Relaxed structures: amorphous Ta50Ti27Hf23 oxide

A learned potential made each cell by melting and quenching, and DFT then relaxed it at 0 K.

A cell of the glass, with its volume free (Hf7O72Ta16Ti9), relaxed in r2SCAN+rVV10:
104
Lattice="11.0015 0 0 0 11.0015 0 0 0 11.0015" pbc="T T T"
O 8.528 7.474 0.116
O 4.703 5.394 0.296
O 6.509 9.017 0.26
O 2.041 5.947 0.422
O 10.027 5.027 0.527
Ta 10.709 3.192 0.734
O 7.198 4.963 0.756
O 9.098 9.893 1.016
O 5.936 1.056 1.092
O 0.081 1.338 1.208
O 0.189 8.56 1.308
Ta 8.663 6.002 1.386
Ti 1.583 7.355 1.389
O 1.876 10.442 1.356
Ti 7.742 8.766 1.694
Ta 10.849 10.598 1.856
O 9.215 2.94 2.007
Ti 5.451 5.165 1.983
O 5.602 3.449 2.07
O 3.246 2.47 2.184
O 6.828 6.825 2.315
O 2.978 8.097 2.288
O 0.699 3.792 2.389
O 9.221 7.578 2.47
Ta 4.897 1.623 2.594
O 3.617 5.18 2.863
Ti 2.689 9.898 2.953
O 4.148 10.888 3.042
O 9.164 5.258 3.136
O 1.026 6.583 3.147
O 9.605 10.929 3.242
Ta 2.326 3.741 3.288
O 7.277 9.397 3.296
O 1.144 10.841 3.592
Ta 9.392 3.393 3.842
O 4.823 7.474 4.026
O 6.196 5.068 4.114
Hf 2.922 6.764 4.201
O 5.424 2.015 4.314
Hf 10.221 6.706 4.252
O 10.673 2.156 4.449
Ta 6.545 6.875 4.355
O 10.631 8.718 4.429
O 2.389 2.335 4.606
O 7.87 2.837 4.59
O 2.344 8.743 4.58
Hf 8.839 9.695 4.575
O 8.361 7.551 4.886
O 2.208 4.792 4.956
Ti 0.884 1.097 5.234
O 9.941 4.796 5.353
Hf 6.141 3.306 5.68
Ta 0.966 9.172 5.833
O 10.737 10.676 5.918
O 0.469 7.101 5.993
O 7.9 10.592 6.055
O 2.225 10.77 6.145
O 4.514 4.496 6.236
O 3.274 6.906 6.222
O 6.126 6.988 6.286
Ti 2.775 3.411 6.378
O 7.386 4.723 6.417
O 5.084 10.668 6.351
O 3.953 2.064 6.731
O 1.146 2.25 6.711
Ti 3.684 0.312 7.206
O 6.899 2.101 7.197
Ta 9.073 4.826 7.163
Ta 4.693 6.295 7.217
Ta 6.705 0.043 7.391
O 9.609 2.815 7.491
O 9.375 6.647 7.524
O 1.209 8.621 7.706
Ta 0.301 6.737 8.01
O 2.37 3.831 8.148
O 10.991 4.84 8.121
O 6.46 9.36 8.252
Hf 0.587 2.83 8.58
O 4.466 7.694 8.573
O 5.143 0.705 8.702
O 4.665 5.041 8.748
O 2.148 6.374 8.732
O 3.043 10.147 8.667
O 7.956 0.506 8.879
Ta 8.303 2.34 8.861
O 8.082 4.356 8.859
Ti 2.796 8.235 8.862
O 6.784 6.559 9.248
O 8.875 9.055 9.214
O 1.493 1.167 9.276
Ta 7.177 8.33 9.637
O 10.895 7.401 9.712
O 9.869 2.501 10.044
O 6.724 2.692 10.007
Hf 2.937 4.794 10.036
Hf 6.261 4.762 9.964
O 4.112 3.068 10.343
Ta 2.06 10.695 10.32
Ta 5.1 1.534 10.4
O 1.221 3.593 10.517
O 2.345 8.637 10.543
O 0.116 10.324 10.513
Ti 10.071 8.823 10.556
O 3.634 0.482 10.992

A cell of the glass, with its volume free (Hf7O67Ta14Ti9), relaxed in r2SCAN+rVV10:
97
Lattice="10.6195 0 0 0 10.6195 0 0 0 10.6195" pbc="T T T"
Ti 5.999 5.508 0.004
O 7.382 4.406 0.102
Ti 2.821 4.835 0.117
O 4.695 4.095 0.23
O 3.778 6.405 0.206
O 5.796 1.301 0.298
Ta 9.092 3.503 0.404
O 1.511 10.232 0.394
O 9.59 10.486 0.407
Ta 7.803 0.562 0.479
O 4.762 8.911 0.484
O 9.446 5.379 0.939
Ta 4.584 2.39 1.158
O 1.39 5.579 1.2
O 2.69 3.334 1.399
Ti 4.148 7.591 1.529
O 8.178 2.214 1.609
O 3.435 0.946 1.669
O 10.526 3.313 1.831
O 5.649 6.27 1.833
Hf 0.44 9.174 1.821
O 2.481 8.391 2.055
O 7.226 0.04 2.167
Ti 0.092 5.148 2.435
O 10.472 7.144 2.412
O 0.672 0.537 2.677
O 5.621 2.637 2.729
Hf 1.613 2.327 2.938
O 9.379 9.4 3.051
Ta 7.176 1.495 3.507
O 4.464 7.773 3.493
O 4.251 4.931 3.652
O 7.431 7.055 3.68
O 1.28 4.234 3.785
Ta 5.727 6.265 3.844
O 8.286 2.904 4.046
Hf 9.296 7.563 3.997
O 0.862 9.053 4.028
O 9.667 5.403 4.143
O 3.377 10.274 4.089
O 2.001 6.665 4.199
Ta 2.68 8.467 4.154
Ti 10.322 0.051 4.267
O 3.323 2.264 4.285
O 6.103 10.434 4.294
Ti 4.687 3.472 4.572
O 8.387 0.438 4.744
O 0.363 1.919 4.666
O 6.485 4.662 4.799
Ti 4.481 0.579 5.11
O 5.875 1.998 5.07
Ta 0.97 5.518 5.258
Hf 8.525 4.097 5.585
O 8.567 8.633 5.629
O 5.288 6.685 5.742
O 10.377 7.03 5.885
Ta 7.14 9.872 5.897
O 2.704 8.512 6.062
O 0.177 10.537 6.07
O 5.189 9.693 6.281
O 10.436 4.263 6.434
O 4.464 3.912 6.495
O 7.854 5.971 6.6
Ta 0.162 1.714 6.663
O 8.973 2.314 6.721
O 2.051 5.508 6.731
O 3.561 0.845 6.837
Ta 5.892 5.286 6.891
O 7.151 3.742 7.107
O 1.76 2.705 7.225
O 7.369 0.42 7.294
Ta 9.058 7.408 7.307
Ta 3.638 9.292 7.519
O 7.165 8.337 7.602
Ti 7.384 2.121 7.999
Ta 3.713 2.446 8.007
Hf 1.021 4.492 8.176
O 4.482 7.799 8.243
O 9.736 8.89 8.191
O 5.566 2.246 8.29
O 0.058 1.08 8.454
O 9.865 6.229 8.625
O 5.647 5.431 8.696
O 2.22 9.678 8.733
O 4.801 10.145 8.938
O 2.887 3.985 8.989
Ta 6.074 8.591 9.19
Hf 0.245 10.003 9.402
O 1.598 5.918 9.498
O 10.383 3.718 9.645
O 3.379 1.639 9.677
O 8.205 2.082 9.688
O 7.267 9.893 9.838
O 6.726 7.188 10.222
Ti 0.069 6.376 10.42
O 0.119 8.131 10.6
Hf 3.428 10.439 10.561
